Relaxed structures from a DFT study of these cases:
- Mo (Im-3m)
- pseudomorphic Mo on bare MgO(100)

They can include metastable forms and reference structures, such as a clean host or a free molecule. Learned potentials proposed many of the starting structures, and made any amorphous part.

Whole layers (Mg3MoO3), relaxed in r2SCAN+rVV10 with the first 2 atoms held:
7
Lattice="2.9664 0 0 0 2.9664 0 0 0 26.2" pbc="T T F"
O 0 0 2
Mg 1.483 1.483 2.04
Mg 0 0 4.111
O 1.483 1.483 4.129
O 0 0 6.19
Mg 1.483 1.483 6.265
Mo 0 0 8.348

Whole layers (Mg3MoO3, net moment 3.4 μB), relaxed in r2SCAN+rVV10 with the first 2 atoms held:
7
Lattice="2.9664 0 0 0 2.9664 0 0 0 26.2" pbc="T T F"
O 0 0 2
Mg 1.483 1.483 2.04
Mg 0 0 4.12
O 1.483 1.483 4.123
O 0 0 6.236
Mg 1.483 1.483 6.214
Mo 1.483 1.483 9.558

Whole layers (Mg3MoO3, net moment 2.9 μB), relaxed in r2SCAN+rVV10 with the first 2 atoms held:
7
Lattice="2.9664 0 0 0 2.9664 0 0 0 26.2" pbc="T T F"
O 0 0 2
Mg 1.483 1.483 2.04
Mg 0 0 4.118
O 1.483 1.483 4.124
O 0 0 6.228
Mg 1.483 1.483 6.223
Mo 1.483 0 9.066

Whole layers (Mg3MoO3), relaxed in PBEsol with the first 2 atoms held:
7
Lattice="2.9664 0 0 0 2.9664 0 0 0 26.2" pbc="T T F"
O 0 0 2
Mg 1.483 1.483 2.04
Mg 0 0 4.123
O 1.483 1.483 4.144
O 0 0 6.217
Mg 1.483 1.483 6.299
Mo 0 0 8.348

Whole layers (Mg3MoO3), relaxed in rev-vdW-DF2 with the first 2 atoms held:
7
Lattice="2.9664 0 0 0 2.9664 0 0 0 26.2" pbc="T T F"
O 0 0 2
Mg 1.483 1.483 2.04
Mg 0 0 4.139
O 1.483 1.483 4.162
O 0 0 6.251
Mg 1.483 1.483 6.328
Mo 0 0 8.414

Whole layers (Mg3Mo2O3, net moment 0.8 μB), relaxed in r2SCAN+rVV10 with the first 2 atoms held:
8
Lattice="2.9664 0 0 0 2.9664 0 0 0 26.2" pbc="T T F"
O 0 0 2
Mg 1.483 1.483 2.04
Mg 0 0 4.112
O 1.483 1.483 4.128
O 0 0 6.195
Mg 1.483 1.483 6.253
Mo 0 0 8.485
Mo 1.483 1.483 9.886

Whole layers (Mg3Mo2O3, net moment 0.2 μB), relaxed in r2SCAN+rVV10 with the first 2 atoms held:
8
Lattice="2.9664 0 0 0 2.9664 0 0 0 26.2" pbc="T T F"
O 0 0 2
Mg 1.483 1.483 2.04
Mg 0 0 4.119
O 1.483 1.483 4.123
O 0 0 6.236
Mg 1.483 1.483 6.218
Mo 1.483 0 8.874
Mo 0 1.483 10.298

Whole layers (Mg3Mo2O3), relaxed in r2SCAN+rVV10 with the first 2 atoms held:
8
Lattice="2.9664 0 0 0 2.9664 0 0 0 26.2" pbc="T T F"
O 0 0 2
Mg 1.483 1.483 2.04
Mg 0 0 4.12
O 1.483 1.483 4.122
O 0 0 6.238
Mg 1.483 1.483 6.211
Mo 1.483 1.483 9.874
Mo 0 0 11.281

Whole layers (Mg3Mo2O3), relaxed in r2SCAN+rVV10 with the first 2 atoms held:
8
Lattice="2.9664 0 0 0 2.9664 0 0 0 26.2" pbc="T T F"
O 0 0 2
Mg 1.483 1.483 2.04
Mg 0 0 4.113
O 1.483 1.483 4.128
O 0.001 0 6.201
Mg 1.487 1.483 6.248
Mo 0.022 0.001 8.535
Mo 1.907 1.484 10.036

Whole layers (Mg3Mo2O3), relaxed in r2SCAN+rVV10 with the first 2 atoms held:
8
Lattice="2.9664 0 0 0 2.9664 0 0 0 26.2" pbc="T T F"
O 0 0 2
Mg 1.483 1.483 2.04
Mg 0 0 4.113
O 1.483 1.483 4.127
O 0 0.001 6.2
Mg 1.483 1.487 6.248
Mo 0.001 0.023 8.534
Mo 1.486 1.908 10.034

Whole layers (Mg3Mo2O3), relaxed in PBEsol with the first 2 atoms held:
8
Lattice="2.9664 0 0 0 2.9664 0 0 0 26.2" pbc="T T F"
O 0 0 2
Mg 1.483 1.483 2.04
Mg 0 0 4.126
O 1.483 1.483 4.143
O 0 0 6.229
Mg 1.486 1.483 6.284
Mo 0.022 2.966 8.54
Mo 1.88 1.483 10.024

Whole layers (Mg3Mo2O3), relaxed in rev-vdW-DF2 with the first 2 atoms held:
8
Lattice="2.9664 0 0 0 2.9664 0 0 0 26.2" pbc="T T F"
O 0 0 2
Mg 1.483 1.483 2.04
Mg 0 0 4.142
O 1.484 1.483 4.159
O 0.001 0 6.262
Mg 1.487 1.483 6.31
Mo 0.019 0 8.62
Mo 1.898 1.483 10.141

Whole layers (Mg3Mo3O3), relaxed in r2SCAN+rVV10 with the first 2 atoms held:
9
Lattice="2.9664 0 0 0 2.9664 0 0 0 26.2" pbc="T T F"
O 0 0 2
Mg 1.483 1.483 2.04
Mg 0 0 4.118
O 1.483 1.483 4.124
O 0 0 6.236
Mg 1.483 1.483 6.219
Mo 1.483 0 8.851
Mo 0 1.483 10.401
Mo 1.483 0 12.004

Whole layers (Mg3Mo3O3), relaxed in r2SCAN+rVV10 with the first 2 atoms held:
9
Lattice="2.9664 0 0 0 2.9664 0 0 0 26.2" pbc="T T F"
O 0 0 2
Mg 1.483 1.483 2.04
Mg 0 0 4.12
O 1.483 1.483 4.122
O 0 0 6.238
Mg 1.483 1.483 6.21
Mo 1.483 1.483 9.984
Mo 0 0 11.547
Mo 1.483 1.483 13.117

Whole layers (Mg3Mo3O3, net moment 0.4 μB), relaxed in r2SCAN+rVV10 with the first 2 atoms held:
9
Lattice="2.9664 0 0 0 2.9664 0 0 0 26.2" pbc="T T F"
O 0 0 2
Mg 1.483 1.483 2.04
Mg 2.966 0 4.113
O 1.483 1.483 4.128
O 2.965 0 6.193
Mg 1.482 1.483 6.255
Mo 2.964 0 8.45
Mo 1.482 1.483 10.036
Mo 2.963 0 11.616

Whole layers (Mg3Mo3O3), relaxed in PBEsol with the first 2 atoms held:
9
Lattice="2.9664 0 0 0 2.9664 0 0 0 26.2" pbc="T T F"
O 0 0 2
Mg 1.483 1.483 2.04
Mg 0 0 4.125
O 1.483 1.483 4.143
O 0 0 6.219
Mg 1.483 1.483 6.288
Mo 0 0 8.453
Mo 1.483 1.483 10.032
Mo 0 0 11.588

Whole layers (Mg3Mo3O3), relaxed in rev-vdW-DF2 with the first 2 atoms held:
9
Lattice="2.9664 0 0 0 2.9664 0 0 0 26.2" pbc="T T F"
O 0 0 2
Mg 1.483 1.483 2.04
Mg 0 0 4.141
O 1.483 1.483 4.161
O 0 0 6.254
Mg 1.483 1.483 6.314
Mo 0 0 8.522
Mo 1.483 1.483 10.129
Mo 0 0 11.716
